Relaxed surfaces of SiNi11Au6 (P-3)

Miller indices refer to the conventional cell with roughly a = 5.0 Å, c = 11.2 Å. A slab's termination, or an adsorbate's site, needn't be the most stable one. Unless it was free, the lattice is the bulk crystal's, which may come from another functional.

A (0001) slab with O added as an adsorbate (6 Au, 11 Ni, 1 O and 1 Si atoms, net moment 6.7 μB), relaxed in r2SCAN with the first 11 atoms held:
19
Lattice="4.9256 0 0 -2.4628 4.2657 0 0 0 22.908" pbc="T T F"
Au 3.281 0.008 5.848
Au 0.829 1.421 5.848
Au 3.278 2.837 5.848
Ni 2.463 1.422 8.125
Ni -0.028 1.416 8.264
Ni 1.251 3.534 8.264
Ni -1.223 3.582 8.264
Si 0 0 10.204
Ni 2.463 0 10.204
Ni -1.231 2.133 10.204
Ni 1.231 2.133 10.204
Ni 3.712 0.708 12.142
Ni 1.231 0.706 12.184
Ni -0.012 2.848 12.208
Ni 2.457 2.838 12.158
Au -1.115 2.167 14.396
Au 1.347 3.558 14.372
Au 1.148 0.719 14.813
O 2.935 0.755 15.815

A (0001) slab with O added as an adsorbate (6 Au, 11 Ni, 1 O and 1 Si atoms, net moment 6.9 μB), relaxed in r2SCAN with the first 11 atoms held:
19
Lattice="4.9256 0 0 -2.4628 4.2657 0 0 0 22.908" pbc="T T F"
Au 3.281 0.008 5.848
Au 0.829 1.421 5.848
Au 3.278 2.837 5.848
Ni 2.463 1.422 8.125
Ni -0.028 1.416 8.264
Ni 1.251 3.534 8.264
Ni -1.223 3.582 8.264
Si 0 0 10.204
Ni 2.463 0 10.204
Ni -1.231 2.133 10.204
Ni 1.231 2.133 10.204
Ni 1.209 0.742 12.156
Ni 3.678 0.676 12.156
Ni 2.501 2.848 12.156
Ni 0 2.844 12.259
Au 1.616 0.025 14.528
Au 4.096 1.387 14.528
Au 1.677 2.853 14.528
O 0 2.844 15.891

A (0001) slab with O2H added as an adsorbate (6 Au, 1 H, 11 Ni, 2 O and 1 Si atoms, net moment 7 μB), relaxed in r2SCAN with the first 11 atoms held:
21
Lattice="4.9256 0 0 -2.4628 4.2657 0 0 0 22.908" pbc="T T F"
Au 3.281 0.008 5.848
Au 0.829 1.421 5.848
Au 3.278 2.837 5.848
Ni 2.463 1.422 8.125
Ni -0.028 1.416 8.264
Ni 1.251 3.534 8.264
Ni -1.223 3.582 8.264
Si 0 0 10.204
Ni 2.463 0 10.204
Ni -1.231 2.133 10.204
Ni 1.231 2.133 10.204
Ni 1.208 0.686 12.139
Ni 3.693 0.722 12.147
Ni 2.462 2.835 12.167
Ni 0.008 2.839 12.251
Au 1.416 3.822 14.399
Au -1.024 2.385 14.524
Au 1.404 0.933 14.616
O 2.621 1.84 16.403
O 1.971 3.082 16.814
H 1.181 2.747 17.265

A (0001) slab with O2H added as an adsorbate (6 Au, 1 H, 11 Ni, 2 O and 1 Si atoms, net moment 6.9 μB), relaxed in r2SCAN with the first 11 atoms held:
21
Lattice="4.9256 0 0 -2.4628 4.2657 0 0 0 22.908" pbc="T T F"
Au 3.281 0.008 5.848
Au 0.829 1.421 5.848
Au 3.278 2.837 5.848
Ni 2.463 1.422 8.125
Ni -0.028 1.416 8.264
Ni 1.251 3.534 8.264
Ni -1.223 3.582 8.264
Si 0 0 10.204
Ni 2.463 0 10.204
Ni -1.231 2.133 10.204
Ni 1.231 2.133 10.204
Ni 2.431 2.849 12.134
Ni 1.234 0.677 12.156
Ni 3.698 0.742 12.165
Ni 0.008 2.84 12.254
Au -1.541 2.813 14.443
Au 0.951 1.374 14.541
Au 0.955 4.237 14.53
O 0.758 2.802 16.403
O -0.649 2.873 16.791
H -0.768 2.025 17.245

A (0001) slab (6 Au, 11 Ni and 1 Si atoms, net moment 7 μB), relaxed in r2SCAN with the first 11 atoms held:
18
Lattice="4.9256 0 0 -2.4628 4.2657 0 0 0 22.908" pbc="T T F"
Au 3.281 0.008 5.848
Au 0.829 1.421 5.848
Au 3.278 2.837 5.848
Ni 2.463 1.422 8.125
Ni -0.028 1.416 8.264
Ni 1.251 3.534 8.264
Ni -1.223 3.582 8.264
Si 0 0 10.204
Ni 2.463 0 10.204
Ni -1.231 2.133 10.204
Ni 1.231 2.133 10.204
Ni 1.221 0.701 12.127
Ni 3.693 0.712 12.168
Ni -0.003 2.841 12.227
Ni 2.455 2.845 12.168
Au -1.228 2.173 14.474
Au 1.249 3.602 14.466
Au 1.247 0.758 14.66
